Relaxed surfaces of Zr9Al5Ru12Sb2Cs2 (P-4m2)

Miller indices refer to the conventional cell with roughly a = 4.5 Å, c = 29.4 Å. A slab's termination, or an adsorbate's site, needn't be the most stable one. Unless it was free, the lattice is the bulk crystal's, which may come from another functional.

A (001) slab (5 Al, 2 Cs, 12 Ru, 2 Sb and 9 Zr atoms), relaxed in r2SCAN:
30
Lattice="4.5101 0 0 0 4.5101 0 0 0 43.044" pbc="T T F"
Cs 0 2.255 8.246
Sb 2.255 0 10.216
Zr 2.255 2.255 12.042
Al 0 0 12.147
Ru 2.255 0 13.524
Ru 0 2.255 13.512
Zr 0 0 15.114
Al 2.255 2.255 15.156
Ru 2.255 0 16.688
Ru 0 2.255 16.702
Zr 0 0 18.318
Zr 2.255 2.255 18.33
Ru 2.255 0 19.936
Ru 0 2.255 19.945
Zr 0 0 21.522
Al 2.255 2.255 21.522
Ru 2.255 0 23.099
Ru 0 2.255 23.108
Zr 0 0 24.726
Zr 2.255 2.255 24.714
Ru 2.255 0 26.342
Ru 0 2.255 26.356
Zr 0 0 27.93
Al 2.255 2.255 27.888
Ru 2.255 0 29.532
Ru 0 2.255 29.52
Al 0 0 30.897
Zr 2.255 2.255 31.002
Sb 0 2.255 32.828
Cs 2.255 0 34.798

A (001) slab with Cs2 beyond the crystal's formula (10 Al, 6 Cs, 24 Ru, 4 Sb and 18 Zr atoms), relaxed in r2SCAN:
62
Lattice="6.3783 0 0 0 6.3783 0 0 0 54.2018" pbc="T T F"
Cs 4.776 1.573 9.033
Cs 1.595 1.596 13.79
Cs 4.784 4.784 13.79
Sb 4.784 1.595 15.804
Sb 1.595 4.785 15.826
Zr 3.194 0.006 17.623
Zr 6.373 3.185 17.623
Al 6.377 0.002 17.729
Al 3.191 3.188 17.729
Ru 1.595 1.595 19.095
Ru 4.784 1.595 19.11
Ru 1.595 4.784 19.099
Ru 4.784 4.784 19.095
Zr 0.001 0 20.694
Al 3.189 0.001 20.737
Al 0 3.19 20.737
Zr 3.188 3.191 20.694
Ru 1.595 1.595 22.284
Ru 4.784 1.595 22.268
Ru 1.595 4.784 22.266
Ru 4.784 4.784 22.284
Zr 0 0.001 23.897
Zr 3.189 0.001 23.909
Zr 0 3.189 23.909
Zr 3.189 3.19 23.897
Ru 1.595 1.595 25.526
Ru 4.784 1.595 25.516
Ru 1.595 4.784 25.515
Ru 4.784 4.784 25.526
Zr 0 0.001 27.101
Al 3.189 0.001 27.101
Al 0 3.19 27.101
Zr 3.189 3.19 27.101
Ru 1.595 1.595 28.686
Ru 4.784 1.595 28.676
Ru 1.595 4.784 28.676
Ru 4.784 4.784 28.686
Zr 0 0.001 30.305
Zr 3.189 0 30.293
Zr 0 3.19 30.293
Zr 3.189 3.19 30.305
Ru 1.595 1.595 31.936
Ru 4.784 1.595 31.918
Ru 1.595 4.784 31.918
Ru 4.784 4.784 31.933
Zr 0.001 0.002 33.508
Al 3.189 0.001 33.465
Al 0 3.19 33.465
Zr 3.188 3.189 33.508
Ru 1.595 1.595 35.103
Ru 4.784 1.595 35.106
Ru 1.595 4.784 35.106
Ru 4.784 4.784 35.092
Al 3.191 3.191 36.473
Al 6.377 6.378 36.473
Zr 6.373 3.195 36.579
Zr 3.194 6.374 36.579
Sb 1.594 1.596 38.376
Sb 4.784 4.784 38.398
Cs 4.783 1.595 40.412
Cs 1.594 4.785 40.412
Cs 4.791 4.762 45.168

A (001) slab with Cs8Sb4 beyond the crystal's formula (10 Al, 12 Cs, 24 Ru, 8 Sb and 18 Zr atoms), relaxed in r2SCAN:
72
Lattice="6.3783 0 0 0 6.3783 0 0 0 61.9006" pbc="T T F"
Cs 4.601 0.884 7.5
Cs 0.897 4.587 7.544
Sb 1.726 1.687 9.582
Sb 3.81 3.772 9.569
Cs 4.596 0.925 11.815
Cs 0.998 4.521 11.87
Cs 1.592 1.586 17.617
Cs 4.778 4.772 17.624
Sb 4.781 1.585 19.664
Sb 1.591 4.775 19.664
Zr 6.376 3.18 21.471
Zr 3.186 6.37 21.471
Al 3.186 3.181 21.578
Al 6.375 6.37 21.578
Ru 1.592 1.586 22.945
Ru 4.781 4.775 22.944
Ru 4.781 1.586 22.953
Ru 1.592 4.775 22.953
Zr 3.187 3.181 24.542
Zr 6.376 6.37 24.542
Al 6.376 3.181 24.584
Al 3.187 6.37 24.584
Ru 1.592 1.586 26.133
Ru 4.781 1.586 26.117
Ru 1.592 4.775 26.117
Ru 4.781 4.775 26.133
Zr 3.187 3.181 27.746
Zr 6.376 6.37 27.746
Zr 6.376 3.181 27.758
Zr 3.187 6.37 27.758
Ru 1.593 1.586 29.375
Ru 4.782 1.586 29.365
Ru 1.593 4.775 29.365
Ru 4.782 4.775 29.375
Zr 3.187 3.181 30.951
Al 6.377 3.181 30.951
Al 3.187 6.37 30.951
Zr 6.376 6.37 30.95
Ru 1.593 1.586 32.536
Ru 4.782 1.586 32.526
Ru 1.593 4.776 32.526
Ru 4.782 4.775 32.536
Zr 6.377 3.181 34.143
Zr 3.188 6.37 34.143
Zr 3.188 3.181 34.155
Zr 6.377 6.37 34.155
Ru 1.593 1.586 35.784
Ru 4.783 1.586 35.768
Ru 1.593 4.775 35.768
Ru 4.783 4.775 35.784
Al 6.377 3.181 37.317
Al 3.188 6.37 37.317
Zr 3.188 3.181 37.359
Zr 6.377 6.37 37.359
Ru 1.594 1.586 38.948
Ru 4.783 4.775 38.948
Ru 4.783 1.586 38.957
Ru 1.594 4.775 38.956
Al 3.188 3.18 40.323
Al 6.377 6.37 40.323
Zr -0.001 3.18 40.43
Zr 3.188 6.369 40.43
Sb 1.594 1.586 42.237
Sb 4.783 4.774 42.237
Cs 4.786 1.582 44.277
Cs 1.594 4.775 44.284
Cs 2.245 1.269 50.055
Cs 5.027 4.05 50.058
Sb 5.771 0.526 52.314
Sb 1.477 4.821 52.333
Cs 2.277 1.346 54.376
Cs 4.952 4.019 54.377
